Relaxed structures from a DFT study of C on Al's site next to a vacancy of Al in Al2O3 (R-3c)

They can include metastable forms, forms that only their symmetry keeps from distorting, and reference structures, such as a clean host or a free molecule. Many lattices were held, and may come from another functional. Learned potentials proposed many of the starting structures, and made any amorphous part.

A supercell with the defect (74 Al, 1 C and 114 O atoms, net moment 2 μB), relaxed in HSE06:
189
Lattice="4.7596 10.9917 -4.3321 7.1393 -9.6178 -4.3321 -11.8989 -1.374 -4.3321" pbc="T T T"
Al 0.001 0.012 -11.051
Al 0.008 -2.743 -10.587
Al -2.493 1.269 -10.58
Al 2.39 1.365 -10.598
O -3.099 -5.395 -9.754
O -0.917 -4.124 -9.751
O -3.107 -2.864 -9.776
O -0.727 1.254 -9.759
O 4.046 1.262 -9.795
O -3.125 2.843 -9.774
O 1.656 2.859 -9.763
O -0.925 4.105 -9.76
O -3.11 5.372 -9.754
O 1.658 -2.868 -9.747
O -0.702 -1.28 -9.742
O 4.038 -1.282 -9.726
O 1.478 -0.005 -9.75
O -3.24 -0.019 -9.628
O 6.216 0.001 -9.625
O 8.788 1.256 -9.614
Al -4.761 -5.499 -8.92
Al 0.013 -5.467 -8.898
Al -2.364 -1.373 -8.883
Al 2.372 -1.39 -8.901
Al 7.163 -1.423 -8.932
Al -0.006 2.727 -8.928
Al -4.776 2.751 -8.923
Al 4.705 2.754 -8.895
Al -2.386 6.853 -8.922
Al 7.142 1.373 -8.599
Al -4.71 0.053 -8.514
Al -4.747 -8.245 -8.426
Al -2.387 -4.119 -8.423
Al 2.392 -4.145 -8.413
Al 0.01 0 -8.428
Al 4.74 -0.05 -8.377
Al 9.568 0.003 -8.369
Al -2.372 4.109 -8.44
Al 2.368 4.132 -8.424
Al -4.741 8.258 -8.418
O -6.407 -2.648 -7.663
O 7.855 -0.13 -7.674
O 5.495 1.47 -7.664
O 8.065 2.74 -7.681
O -3.81 -9.62 -7.585
O -6.403 -8.354 -7.609
O -1.623 -8.353 -7.582
O -4.022 -6.76 -7.593
O 0.741 -6.804 -7.551
O -6.219 -5.515 -7.601
O -1.448 -5.504 -7.588
O 3.276 -5.546 -7.57
O 5.479 -4.261 -7.59
O -4.036 -4.231 -7.59
O 0.729 -4.247 -7.573
O -1.655 -2.652 -7.579
O 3.112 -2.654 -7.581
O 7.88 -2.654 -7.606
O -3.837 -1.373 -7.593
O 0.933 -1.384 -7.581
O 10.453 -1.385 -7.581
O -6.412 -0.121 -7.568
O -1.591 -0.134 -7.575
O 3.103 -0.12 -7.58
O -4.033 1.523 -7.553
O 0.748 1.492 -7.595
O -1.458 2.738 -7.587
O 3.301 2.749 -7.602
O -6.222 2.801 -7.576
O -4.02 4.041 -7.591
O 0.724 4.019 -7.593
O -6.406 5.619 -7.584
O -1.656 5.606 -7.586
O 3.092 5.63 -7.585
O -3.826 6.879 -7.579
O 0.894 6.916 -7.602
O -6.395 8.142 -7.579
O -3.969 9.736 -7.58
O 5.679 -1.397 -7.541
O 10.266 1.482 -7.546
O 5.479 4.021 -7.544
O -1.631 8.152 -7.548
Al -4.772 -2.715 -6.762
Al -2.366 1.326 -6.764
Al -7.137 1.378 -6.847
Al 0.002 5.51 -6.762
Al -7.132 -6.901 -6.745
Al -2.382 -6.868 -6.735
Al 4.761 -2.769 -6.732
Al 9.527 -2.756 -6.736
Al -0.015 -2.741 -6.733
Al 2.396 1.387 -6.749
Al -4.759 5.517 -6.738
Al 4.744 5.495 -6.726
Al 2.34 -6.901 -6.635
Al -2.335 9.588 -6.641
Al -4.766 -5.505 -6.273
Al 4.747 -5.516 -6.277
Al 2.369 -1.385 -6.259
Al 7.168 -1.364 -6.326
Al -9.529 2.744 -6.284
Al 4.886 2.707 -6.254
Al -4.689 2.811 -6.315
Al 0.01 2.754 -6.276
Al -2.379 6.85 -6.262
Al 2.38 6.891 -6.283
Al 7.14 6.872 -6.258
Al -0.017 -5.483 -6.245
Al -7.101 -1.349 -6.212
Al -2.406 -1.338 -6.233
O 3.831 -6.887 -5.461
O -5.538 -1.622 -5.465
O -2.973 0.153 -5.459
O -5.788 1.564 -5.464
O 1.646 8.366 -5.463
O 6.432 -8.134 -5.414
O -0.93 -6.858 -5.413
O -3.113 -5.604 -5.423
O 1.632 -5.608 -5.395
O 6.413 -5.618 -5.439
O -5.508 -4.069 -5.427
O -0.745 -4.006 -5.407
O 4.024 -4.027 -5.423
O -8.062 -2.754 -5.427
O 1.45 -2.754 -5.416
O 6.225 -2.764 -5.443
O -3.311 -2.73 -5.399
O -10.233 -1.48 -5.408
O -0.716 -1.494 -5.407
O 4.001 -1.5 -5.412
O -7.837 0.132 -5.382
O 1.662 0.113 -5.414
O -10.421 1.376 -5.419
O -0.854 1.397 -5.41
O 3.857 1.363 -5.437
O -7.829 2.647 -5.413
O -3.111 2.639 -5.396
O 1.668 2.642 -5.427
O -5.48 4.24 -5.412
O -0.724 4.232 -5.422
O 4.035 4.235 -5.422
O -3.299 5.484 -5.409
O 1.457 5.507 -5.436
O 6.215 5.518 -5.416
O -0.735 6.744 -5.417
O 4.024 6.772 -5.417
O 6.418 8.361 -5.415
O 3.851 9.629 -5.394
O 1.649 -8.141 -5.284
O 6.367 -0.035 -5.258
O 6.368 2.663 -5.289
Al 4.797 -8.204 -4.563
Al -2.407 -4.102 -4.577
Al 2.368 -4.111 -4.57
Al -9.508 0.001 -4.572
Al 0.01 -0.006 -4.584
Al -2.374 4.098 -4.572
Al 2.392 4.134 -4.608
Al 4.779 8.247 -4.571
Al 4.655 -0.009 -4.516
Al -4.827 -2.728 -4.206
Al -2.357 1.312 -4.204
Al 4.758 -2.777 -4.117
Al -0.021 -2.738 -4.083
Al -7.163 1.399 -4.121
Al 2.355 1.387 -4.105
Al -0.004 5.472 -4.107
Al 4.759 5.51 -4.103
Al 2.355 -6.837 -4.039
O 3.109 -5.375 -3.253
O 3.11 -2.86 -3.253
O -6.053 0.001 -3.274
C -4.76 0.003 -3.275
O -4.129 1.123 -3.263
O -1.677 2.814 -3.264
O 3.105 2.861 -3.26
O 0.922 4.11 -3.264
O 3.107 5.379 -3.253
O 0.91 -4.115 -3.247
O -1.681 -2.811 -3.241
O 0.728 -1.256 -3.241
O -4.119 -1.107 -3.247
O -1.484 0.007 -3.214
O 3.283 0.019 -3.233
O 0.728 1.259 -3.245
Al 2.387 -1.376 -2.399
Al -0.018 2.74 -2.42
Al -2.382 -1.32 -2.309
Al 0.017 0.003 -1.924

A supercell with the defect (74 Al, 1 C and 114 O atoms), relaxed in HSE06:
189
Lattice="4.7596 10.9917 -4.3321 7.1393 -9.6178 -4.3321 -11.8989 -1.374 -4.3321" pbc="T T T"
Al 0.008 0.014 -11.051
Al 0.006 -2.749 -10.586
Al -2.472 1.28 -10.576
Al 2.397 1.366 -10.609
O -3.117 -5.375 -9.76
O -0.926 -4.115 -9.751
O -3.109 -2.837 -9.764
O 1.48 -0.003 -9.75
O -0.723 1.261 -9.758
O 4.045 1.263 -9.794
O -3.117 2.854 -9.772
O 1.661 2.863 -9.769
O 1.659 -2.873 -9.747
O -0.702 -1.274 -9.745
O 4.04 -1.28 -9.725
O -0.917 4.125 -9.748
O -3.104 5.382 -9.742
O -3.249 0.015 -9.614
O 6.217 0.006 -9.613
O 8.789 1.264 -9.614
Al -4.769 -5.49 -8.939
Al -0.004 -5.484 -8.921
Al -2.355 -1.362 -8.886
Al 2.375 -1.393 -8.9
Al 7.162 -1.426 -8.891
Al 0.002 2.729 -8.923
Al 4.708 2.755 -8.932
Al -2.408 6.868 -8.896
Al -4.702 2.839 -8.841
Al 7.142 1.374 -8.597
Al -4.728 -0.057 -8.51
Al -4.745 -8.242 -8.429
Al -2.376 -4.115 -8.439
Al 2.387 -4.148 -8.412
Al 0.015 -0.002 -8.43
Al 4.744 -0.044 -8.365
Al 9.567 0.007 -8.367
Al -2.349 4.124 -8.419
Al 2.362 4.137 -8.436
Al -4.746 8.265 -8.409
O 7.865 -0.113 -7.68
O 5.484 1.505 -7.672
O -6.23 2.748 -7.667
O 8.049 2.747 -7.66
O -3.807 -9.616 -7.584
O -6.404 -8.35 -7.6
O -1.595 -8.356 -7.602
O -4.02 -6.759 -7.593
O 3.275 -5.551 -7.571
O -6.212 -5.504 -7.578
O -1.454 -5.493 -7.585
O 5.478 -4.262 -7.58
O -4.028 -4.244 -7.588
O 0.728 -4.244 -7.579
O -6.447 -2.669 -7.565
O -1.654 -2.651 -7.571
O 3.116 -2.655 -7.577
O 7.87 -2.644 -7.604
O 0.936 -1.384 -7.583
O 10.452 -1.381 -7.582
O -6.418 -0.127 -7.573
O -1.59 -0.137 -7.581
O 3.102 -0.118 -7.579
O -4.04 1.504 -7.583
O 0.745 1.49 -7.598
O -1.456 2.738 -7.584
O 3.289 2.748 -7.608
O -4.003 4.026 -7.569
O 0.725 4.016 -7.591
O -6.406 5.607 -7.584
O -1.642 5.621 -7.582
O 3.097 5.629 -7.591
O -3.824 6.875 -7.569
O 0.909 6.889 -7.579
O -6.396 8.138 -7.576
O -3.97 9.731 -7.571
O 0.738 -6.788 -7.549
O -3.829 -1.387 -7.544
O 5.676 -1.389 -7.541
O 10.266 1.489 -7.541
O 5.477 4.025 -7.542
O -1.614 8.163 -7.549
Al -2.364 -6.879 -6.762
Al -4.754 -2.762 -6.827
Al -2.385 1.318 -6.773
Al -7.108 1.382 -6.762
Al -7.132 -6.892 -6.74
Al 4.776 -2.762 -6.718
Al -0.006 -2.743 -6.738
Al 9.494 -2.74 -6.742
Al 2.374 1.372 -6.742
Al -4.761 5.484 -6.725
Al 0.005 5.492 -6.73
Al 4.75 5.506 -6.734
Al 2.338 -6.903 -6.642
Al -2.333 9.596 -6.634
Al -4.754 -5.511 -6.284
Al -0.011 -5.483 -6.264
Al 4.744 -5.513 -6.272
Al -7.217 -1.353 -6.32
Al 2.379 -1.388 -6.256
Al 0.005 2.746 -6.269
Al 4.76 2.724 -6.327
Al -9.529 2.753 -6.273
Al 2.381 6.885 -6.27
Al 7.143 6.878 -6.257
Al -2.389 -1.349 -6.228
Al 7.119 -1.22 -6.248
Al -4.743 2.68 -6.206
Al -2.382 6.847 -6.239
O 3.828 -6.885 -5.453
O -5.596 -1.673 -5.454
O -2.967 0.132 -5.458
O -5.788 1.469 -5.467
O 1.643 8.367 -5.466
O 6.427 -8.133 -5.41
O -0.933 -6.852 -5.418
O -3.12 -5.594 -5.42
O 1.633 -5.605 -5.393
O 6.405 -5.614 -5.432
O -5.513 -3.988 -5.407
O -0.738 -4.007 -5.41
O 4.026 -4.028 -5.412
O 1.454 -2.754 -5.415
O -8.068 -2.745 -5.41
O -3.329 -2.732 -5.378
O 6.215 -2.743 -5.416
O -10.236 -1.479 -5.406
O -0.709 -1.497 -5.405
O 4.01 -1.502 -5.408
O -7.864 0.104 -5.405
O 1.662 0.11 -5.419
O -10.438 1.376 -5.42
O -0.854 1.389 -5.41
O 3.846 1.375 -5.444
O -3.107 2.618 -5.386
O 1.662 2.64 -5.427
O -7.912 2.681 -5.427
O -5.49 4.227 -5.427
O -0.728 4.229 -5.419
O 4.02 4.238 -5.444
O -3.299 5.476 -5.403
O 1.456 5.5 -5.431
O 6.227 5.526 -5.41
O -0.735 6.745 -5.41
O 4.029 6.774 -5.422
O 6.418 8.363 -5.411
O 3.852 9.63 -5.392
O 1.653 -8.135 -5.29
O 6.374 0.072 -5.297
O 6.304 2.749 -5.254
Al 4.796 -8.2 -4.56
Al -2.383 -4.11 -4.577
Al 2.373 -4.109 -4.571
Al -9.5 0.015 -4.572
Al 0.017 -0.003 -4.582
Al 4.76 -0.012 -4.588
Al -2.377 4.088 -4.566
Al 2.386 4.126 -4.588
Al 4.779 8.247 -4.565
Al -2.356 1.301 -4.205
Al -7.095 1.423 -4.204
Al -4.762 -2.782 -4.115
Al 4.756 -2.759 -4.096
Al -0.018 -2.737 -4.088
Al 2.38 1.386 -4.103
Al -0.004 5.482 -4.086
Al 4.742 5.511 -4.118
Al 2.355 -6.829 -4.046
O -4.113 -1.121 -3.266
O -6.047 -0.016 -3.265
C -4.76 -0.003 -3.272
O 3.278 -0.002 -3.259
O -1.676 2.811 -3.26
O 3.118 2.86 -3.258
O 0.919 4.111 -3.259
O 3.098 5.393 -3.268
O 3.111 -5.372 -3.246
O 0.911 -4.112 -3.247
O 3.101 -2.863 -3.245
O -1.683 -2.816 -3.243
O 0.722 -1.259 -3.24
O -1.481 0.004 -3.21
O -4.121 1.107 -3.246
O 0.734 1.256 -3.246
Al 2.365 -1.383 -2.402
Al -0.014 2.739 -2.419
Al -2.374 -1.321 -2.302
Al 0.016 0.01 -1.922
